Relaxed surfaces of InNiCu2 (Cmcm)

Miller indices refer to the conventional cell with roughly a = 5.4 Å, b = 9.5 Å, c = 4.3 Å. A slab's termination, or an adsorbate's site, needn't be the most stable one. Unless it was free, the lattice is the bulk crystal's, which may come from another functional.

A (001) slab (8 Cu, 4 In and 4 Ni atoms), relaxed in RPBE:
16
Lattice="5.4335 0 0 2.7167 4.8289 0 0 0 20.9061" pbc="T T F"
In 5.433 3.197 6.911
Cu 1.326 0.753 7.201
Cu 4.108 0.753 7.201
Ni 2.717 3.243 7.297
Ni 5.433 1.586 9.275
Cu 4.002 4.114 9.346
Cu 6.865 4.114 9.346
In 2.717 1.679 9.43
In 5.433 3.15 11.477
Cu 1.285 0.715 11.56
Cu 4.148 0.715 11.56
Ni 2.717 3.243 11.631
Ni 5.433 1.586 13.609
Cu 4.043 4.075 13.706
Cu 6.824 4.075 13.706
In 2.717 1.632 13.995

A (001) slab with CO added as an adsorbate (1 C, 8 Cu, 4 In, 4 Ni and 1 O atoms), relaxed in RPBE with the first 8 atoms held:
18
Lattice="5.4335 0 0 2.7167 4.8289 0 0 0 20.9061" pbc="T T F"
In 5.433 3.197 5.661
Cu 1.326 0.753 5.951
Cu 4.108 0.753 5.951
Ni 2.717 3.243 6.047
Ni 5.433 1.586 8.025
Cu 4.002 4.114 8.096
Cu 6.865 4.114 8.096
In 2.717 1.679 8.18
In 5.434 3.14 10.24
Cu 1.257 0.726 10.31
Cu 4.177 0.726 10.31
Ni 2.717 3.248 10.368
Cu 4.027 4.078 12.425
Cu 6.841 4.079 12.425
In 2.717 1.613 12.587
Ni 5.434 1.599 12.608
C 5.435 1.86 14.356
O 5.436 2.006 15.508
